Relaxed surfaces of MgHf4N5 (I4/m)

Miller indices refer to the conventional cell with roughly a = 7.1 Å, c = 4.5 Å. A slab's termination, or an adsorbate's site, needn't be the most stable one. Unless it was free, the lattice is the bulk crystal's, which may come from another functional.

A (310) slab (20 Hf, 5 Mg and 25 N atoms), relaxed in PBEsol:
50
Lattice="4.4602 0 0 2.2301 11.1964 0 0 0 24.0131" pbc="T T F"
N 4.46 2.228 7.432
N 2.23 0.012 7.509
N 2.23 4.504 7.508
N 4.46 6.714 7.482
Mg 4.46 8.949 7.515
Hf 2.23 2.27 7.629
Hf 2.23 6.724 7.637
N 2.23 8.967 7.556
Hf 2.23 11.188 7.601
Hf 4.46 4.479 7.661
N 2.23 2.273 9.727
N 4.46 0.005 9.755
Hf 4.46 2.239 9.764
Mg 2.23 4.492 9.786
N 4.46 4.494 9.752
N 2.23 6.704 9.754
Hf 4.46 6.745 9.769
N 4.46 8.946 9.784
Hf 2.23 8.988 9.775
Hf 4.46 11.155 9.786
N 2.23 4.458 11.949
Mg 0 0 12.007
N 2.23 0 12.007
Hf 2.23 2.237 11.957
N 4.46 2.203 12.016
Hf 4.46 4.504 11.998
Hf 2.23 6.693 12.016
N 2.231 8.994 11.997
N 4.46 6.738 12.064
Hf 4.46 8.959 12.056
Hf 2.23 0.041 14.227
Hf 4.46 2.208 14.238
N 2.23 2.251 14.229
Hf 2.23 4.451 14.244
Mg 4.46 6.704 14.227
Hf 2.231 8.957 14.25
N 4.46 4.493 14.259
N 2.23 6.702 14.261
N 4.46 8.924 14.287
N 2.23 11.191 14.258
Hf 4.46 0.009 16.412
Hf 4.46 4.472 16.376
Hf 2.23 6.717 16.352
Hf 4.46 8.926 16.384
Mg 2.23 2.248 16.498
N 4.46 2.23 16.457
N 2.23 4.482 16.531
N 4.46 6.692 16.505
N 4.461 11.185 16.504
N 2.23 8.969 16.581

A (001) slab (20 Hf, 5 Mg and 25 N atoms), relaxed in PBEsol:
50
Lattice="7.0812 0 0 0 7.0812 0 0 0 23.9204" pbc="T T F"
Mg 0 0 7.491
N 4.932 0.704 7.466
N 0.704 2.15 7.466
N 3.541 3.541 7.463
N 6.378 4.932 7.466
N 2.15 6.378 7.466
Hf 2.809 1.415 7.611
Hf 5.667 2.809 7.611
Hf 1.415 4.272 7.611
Hf 4.272 5.667 7.611
N 0 0 9.741
N 2.856 1.441 9.711
N 5.64 2.856 9.711
N 1.441 4.226 9.711
N 4.226 5.64 9.711
Hf 4.991 0.708 9.751
Hf 0.708 2.09 9.751
Mg 3.541 3.541 9.759
Hf 6.373 4.991 9.751
Hf 2.09 6.373 9.751
Mg 0 0 11.96
N 4.973 0.679 11.96
Hf 2.789 1.427 11.96
N 0.679 2.108 11.96
Hf 5.654 2.789 11.96
N 3.541 3.541 11.96
Hf 1.427 4.292 11.96
N 6.402 4.973 11.96
Hf 4.292 5.654 11.96
N 2.108 6.402 11.96
N 0 0 14.179
Hf 4.991 0.708 14.169
N 2.856 1.441 14.209
Hf 0.708 2.09 14.169
N 5.64 2.856 14.209
Mg 3.541 3.541 14.161
N 1.441 4.226 14.209
Hf 6.373 4.991 14.169
N 4.226 5.64 14.209
Hf 2.09 6.373 14.169
Hf 2.809 1.415 16.309
Hf 5.667 2.809 16.309
Hf 1.415 4.272 16.309
Hf 4.272 5.667 16.309
Mg 0 0 16.43
N 4.932 0.704 16.454
N 0.704 2.15 16.454
N 3.541 3.541 16.457
N 6.378 4.932 16.454
N 2.15 6.378 16.454

A (100) slab (24 Hf, 6 Mg and 30 N atoms), relaxed in PBEsol:
60
Lattice="4.4602 0 0 0 14.1624 0 0 0 25.6218" pbc="T T F"
Mg 0 13.941 7.547
N 2.23 13.997 7.6
N 0 4.849 8.18
N 0 11.949 8.203
Hf 2.23 12.038 8.339
Hf 2.23 4.854 8.356
N 2.23 9.93 8.931
N 2.23 2.905 8.956
Hf 0 2.898 9.07
Hf 0 9.965 9.087
Hf 2.23 0.778 9.477
N 0 0.705 9.57
N 0 7.854 9.613
Hf 2.23 7.916 9.696
Hf 0 5.772 10.213
N 2.23 5.643 10.3
N 2.23 12.748 10.342
Hf 0 12.79 10.351
N 0 3.55 11.034
Mg 2.23 3.536 11.084
N 0 10.641 11.051
Mg 2.23 10.655 11.094
N 2.23 1.416 11.699
N 2.23 8.519 11.699
Hf 0 1.407 11.772
Hf 0 8.496 11.809
Hf 2.23 6.33 12.422
N 0 6.391 12.46
Hf 2.23 13.437 12.48
N 0 13.491 12.508
N 2.23 4.212 13.114
Hf 0 4.267 13.142
N 2.23 11.312 13.161
Hf 0 11.373 13.2
Hf 2.23 2.133 13.849
Hf 2.23 9.207 13.813
N 0 2.125 13.922
N 0 9.184 13.923
Mg 0 0.005 14.538
Mg 0 7.048 14.528
N 2.23 7.062 14.57
N 2.23 14.153 14.588
Hf 2.23 4.913 15.27
N 0 4.955 15.28
N 0 12.06 15.322
Hf 2.23 11.931 15.409
Hf 0 9.787 15.926
N 2.23 9.849 16.009
Hf 0 2.762 16.144
N 2.23 2.836 16.052
Hf 2.23 7.738 16.535
Hf 2.23 0.643 16.552
N 0 0.636 16.665
N 0 7.773 16.69
Hf 0 5.665 17.283
Hf 0 12.849 17.265
N 2.23 5.754 17.419
N 2.23 12.854 17.441
N 0 3.706 18.021
Mg 2.23 3.762 18.075

A (100) slab (12 Hf, 3 Mg and 15 N atoms), relaxed in PBEsol with the first 10 atoms held:
30
Lattice="4.4602 0 0 0 7.0812 0 0 0 24.9389" pbc="T T F"
N 0 3.541 11.041
Mg 2.23 3.541 11.041
N 2.23 1.431 11.724
Hf 0 1.426 11.775
Hf 2.23 6.347 12.467
N 0 6.398 12.472
N 2.23 4.224 13.15
Hf 0 4.275 13.155
Hf 2.23 2.114 13.847
N 0 2.11 13.898
Mg 0 6.875 7.537
N 2.23 6.94 7.591
N 0 4.889 8.19
Hf 2.23 4.967 8.337
N 2.23 2.895 8.938
Hf 0 2.916 9.056
Hf 2.23 0.789 9.456
N 0 0.729 9.58
Hf 0 5.711 10.337
N 2.23 5.673 10.336
Mg 0 7.041 14.516
N 2.23 7.061 14.578
N 0 4.973 15.318
Hf 2.23 4.859 15.398
Hf 0 2.715 15.906
N 2.23 2.797 16.047
Hf 2.23 0.675 16.537
N 0 0.673 16.669
Hf 0 5.793 17.262
N 2.23 5.788 17.436
